Relaxed surfaces of Pd2Ga3 (P-3m1)

Miller indices refer to the conventional cell with roughly a = 4.3 Å, c = 5.2 Å. A slab's termination, or an adsorbate's site, needn't be the most stable one. Unless it was free, the lattice is the bulk crystal's, which may come from another functional.

A (0001) slab (6 Ga and 4 Pd atoms), relaxed in RPBE:
10
Lattice="4.3643 0 0 -2.1821 3.7796 0 0 0 23.3972" pbc="T T F"
Ga 0 2.52 7.229
Pd 2.182 1.26 8.157
Ga 0 0 8.913
Pd 0 2.52 9.926
Ga 2.182 1.26 10.878
Ga 0 2.52 12.519
Pd 2.182 1.26 13.471
Ga 0 0 14.485
Pd 0 2.52 15.24
Ga 2.182 1.26 16.169

A (0001) slab with H added as an adsorbate (18 Ga, 1 H and 12 Pd atoms), relaxed in RPBE with the first 18 atoms held:
31
Lattice="0 7.5591 0 -6.5464 3.7796 0 0 0 23.3972" pbc="T T F"
Ga -4.364 2.52 5.979
Ga 0 2.52 5.979
Ga -2.182 6.299 5.979
Pd -2.182 1.26 6.907
Pd -4.364 5.039 6.907
Pd 0 5.039 6.907
Ga 0 0 7.663
Ga -2.182 3.78 7.663
Ga -4.364 7.559 7.663
Pd -4.364 2.52 8.676
Pd 0 2.52 8.676
Pd -2.182 6.299 8.676
Ga -2.182 1.26 9.628
Ga -4.364 5.039 9.628
Ga 0 5.039 9.628
Ga -4.364 2.52 11.269
Ga 0 2.52 11.269
Ga -2.182 6.299 11.269
Pd -2.182 1.259 12.183
Pd 0 5.04 12.183
Pd -4.365 5.039 12.331
Ga -6.538 3.784 13.315
Ga -2.189 3.784 13.308
Ga -4.364 7.551 13.308
Pd -0.02 2.533 13.919
Pd -2.162 6.311 13.92
Pd -4.363 10.055 13.919
Ga -2.182 1.26 14.91
Ga 0 5.039 14.91
Ga -4.361 5.042 14.982
H -4.372 5.035 16.551

A (0001) slab with H added as an adsorbate (18 Ga, 1 H and 12 Pd atoms), relaxed in RPBE with the first 18 atoms held:
31
Lattice="0 7.5591 0 -6.5464 3.7796 0 0 0 23.3972" pbc="T T F"
Ga -4.364 2.52 5.979
Ga 0 2.52 5.979
Ga -2.182 6.299 5.979
Pd -2.182 1.26 6.907
Pd -4.364 5.039 6.907
Pd 0 5.039 6.907
Ga 0 0 7.663
Ga -2.182 3.78 7.663
Ga -4.364 7.559 7.663
Pd -4.364 2.52 8.676
Pd 0 2.52 8.676
Pd -2.182 6.299 8.676
Ga -2.182 1.26 9.628
Ga -4.364 5.039 9.628
Ga 0 5.039 9.628
Ga -4.364 2.52 11.269
Ga 0 2.52 11.269
Ga -2.182 6.299 11.269
Pd -2.178 1.287 12.234
Pd -4.378 5.047 12.242
Pd -0.021 5.022 12.234
Ga -0.009 0.03 13.179
Ga -2.199 3.789 13.187
Ga -4.395 7.552 13.179
Pd -2.207 6.322 13.973
Pd -4.396 10.089 13.973
Pd -0.058 2.553 14.065
Ga -0.032 5.151 14.924
Ga -2.295 8.791 14.924
Ga -4.221 4.957 15
H -5.77 5.851 15.507

A (0001) slab with H added as an adsorbate (18 Ga, 1 H and 12 Pd atoms), relaxed in RPBE with the first 18 atoms held:
31
Lattice="0 7.5591 0 -6.5464 3.7796 0 0 0 23.3972" pbc="T T F"
Ga -4.364 2.52 5.979
Ga 0 2.52 5.979
Ga -2.182 6.299 5.979
Pd -2.182 1.26 6.907
Pd -4.364 5.039 6.907
Pd 0 5.039 6.907
Ga 0 0 7.663
Ga -2.182 3.78 7.663
Ga -4.364 7.559 7.663
Pd -4.364 2.52 8.676
Pd 0 2.52 8.676
Pd -2.182 6.299 8.676
Ga -2.182 1.26 9.628
Ga -4.364 5.039 9.628
Ga 0 5.039 9.628
Ga -4.364 2.52 11.269
Ga 0 2.52 11.269
Ga -2.182 6.299 11.269
Pd -2.182 1.27 12.24
Pd -4.365 5.05 12.24
Pd 0 5.018 12.236
Ga 0 0.023 13.181
Ga -2.174 3.779 13.208
Ga -4.373 7.558 13.208
Pd -4.365 2.535 13.975
Pd -2.181 6.315 13.975
Pd 0 2.544 14.056
Ga 0 5.163 14.93
Ga -4.261 4.987 14.972
Ga -2.285 8.766 14.972
H 0 2.086 15.628
